Relaxed surfaces of RuAsSb (P21/c)

Miller indices refer to the conventional cell with roughly a = 6.5 Å, b = 6.4 Å, c = 6.5 Å, beta = 123.2°. A slab's termination, or an adsorbate's site, needn't be the most stable one. Unless it was free, the lattice is the bulk crystal's, which may come from another functional.

A (100) slab (8 As, 8 Ru and 8 Sb atoms), relaxed in r2SCAN+rVV10:
24
Lattice="6.445 0 0 0 6.4866 0 0 0 23.4876" pbc="T T F"
Sb 4.123 1.436 7.231
Sb 5.544 4.679 7.231
Ru 0.014 2.32 7.858
Ru 3.209 5.564 7.858
As 0.917 0.046 8.069
As 2.306 3.29 8.069
As 5.529 3.034 9.91
As 4.139 6.277 9.91
Ru 6.405 0.697 10.315
Ru 3.263 3.94 10.315
Sb 2.35 1.575 10.841
Sb 0.872 4.818 10.841
Sb 5.573 1.668 12.647
Sb 4.095 4.912 12.647
Ru 3.182 2.547 13.172
Ru 0.04 5.79 13.172
As 2.306 0.209 13.578
As 0.916 3.452 13.578
As 4.139 3.197 15.419
As 5.528 6.44 15.419
Ru 3.236 0.923 15.63
Ru 6.431 4.166 15.63
Sb 0.901 1.807 16.257
Sb 2.322 5.05 16.257

A (100) slab (8 As, 8 Ru and 8 Sb atoms), relaxed in r2SCAN+rVV10:
24
Lattice="6.445 0 0 0 6.4866 0 0 0 23.568" pbc="T T F"
As 5.509 3.027 7.306
As 4.158 6.27 7.306
Ru 6.268 0.798 7.78
Ru 3.4 4.042 7.78
Sb 2.313 1.678 8.008
Sb 0.909 4.921 8.008
Sb 5.555 1.665 10.036
Sb 4.112 4.909 10.036
Ru 3.142 2.494 10.499
Ru 0.08 5.738 10.499
As 2.336 0.226 10.9
As 0.887 3.469 10.9
As 5.558 0.079 12.668
As 4.109 3.322 12.668
Ru 3.303 1.053 13.069
Ru 6.365 4.296 13.069
Sb 0.89 1.882 13.532
Sb 2.333 5.125 13.532
Sb 4.132 1.87 15.56
Sb 5.536 5.113 15.56
Ru 0.177 2.749 15.788
Ru 3.045 5.992 15.788
As 0.936 0.52 16.262
As 2.287 3.764 16.262

A (001) slab (8 As, 8 Ru and 8 Sb atoms), relaxed in r2SCAN+rVV10:
24
Lattice="6.445 0 0 0 6.4864 0 0 0 23.5944" pbc="T T F"
Sb 0.905 1.875 7.331
As 2.289 5.164 7.294
Ru 3.205 0.851 7.801
Ru 0.142 4.294 7.889
Sb 4.114 3.313 7.997
As 5.515 6.479 8.16
Sb 2.343 0.104 10.048
As 0.924 3.447 9.96
Ru 6.374 5.694 10.432
Ru 3.192 2.596 10.457
Sb 5.58 1.657 10.856
As 4.124 4.788 10.945
As 2.321 1.698 12.65
Sb 0.865 4.83 12.739
Ru 3.253 3.891 13.138
Ru 0.071 0.793 13.162
Sb 4.102 6.383 13.547
As 5.521 3.039 13.634
As 0.93 0.007 15.434
Sb 2.331 3.173 15.597
Ru 6.303 2.192 15.705
Ru 3.24 5.635 15.793
As 4.156 1.322 16.3
Sb 5.54 4.612 16.264

A (010) slab (8 As, 8 Ru and 8 Sb atoms), relaxed in r2SCAN+rVV10:
24
Lattice="6.1746 0 0 -3.0871 5.7046 0 0 0 25.8997" pbc="T T F"
Sb 3.073 3.809 7.142
As 0.008 3.978 7.206
Ru 1.478 5.689 8.212
Ru -1.483 5.598 8.295
Sb 0.002 1.913 8.944
As 3.084 1.812 9
As -1.556 4.631 10.43
Sb 1.563 4.747 10.499
Ru 3.147 2.808 11.309
Ru -0.056 2.901 11.383
Sb 1.536 0.964 12.191
As 4.641 1.082 12.245
Sb 3.08 3.817 13.708
As 0.01 3.934 13.654
Ru 4.575 0.049 14.517
Ru -1.483 5.66 14.591
Sb 0.02 1.895 15.4
As 3.075 1.778 15.47
As -1.547 4.665 16.9
Sb 1.546 4.766 16.956
Ru 3.148 2.746 17.604
Ru -0.066 2.836 17.688
As 4.638 1.126 18.694
Sb 1.529 0.956 18.758

A (11-1) slab (12 As, 12 Ru and 12 Sb atoms), relaxed in r2SCAN+rVV10:
36
Lattice="6.1746 0 0 -3.0871 8.6071 0 0 0 26.9614" pbc="T T F"
Sb 1.545 6.001 7.653
As -1.599 5.842 7.814
Sb -0.014 1.929 8.297
As 3.087 1.883 8.56
Ru 3.147 4.293 9.189
Ru -0.075 4.437 9.16
Ru 1.471 8.575 9.173
Ru 1.612 0.024 9.305
As -0.013 6.807 10.061
Sb 3.092 6.774 10.193
As 4.638 3.832 11.097
Sb 1.518 3.745 11.153
As 1.53 1.051 11.512
Sb 4.645 1.147 11.474
Sb 0.006 6.735 12.723
As 3.087 6.693 12.856
Ru -1.61 4.819 13.418
Ru 0.07 0.451 13.491
Ru 3.017 0.594 13.47
Ru 1.61 4.833 13.543
As 3.088 2.96 14.106
Sb -0.006 2.917 14.239
As -1.53 8.601 15.449
Sb 1.53 8.505 15.488
Sb -1.518 5.908 15.809
As 1.537 5.82 15.864
Sb 3.083 2.879 16.768
As 0.013 2.845 16.901
Ru 1.475 1.021 17.656
Ru 4.704 1.077 17.789
Ru 0.075 5.215 17.801
Ru 3.028 5.359 17.773
As 3.088 7.769 18.401
Sb 0.014 7.723 18.665
As 1.599 3.81 19.148
Sb 4.63 3.651 19.308
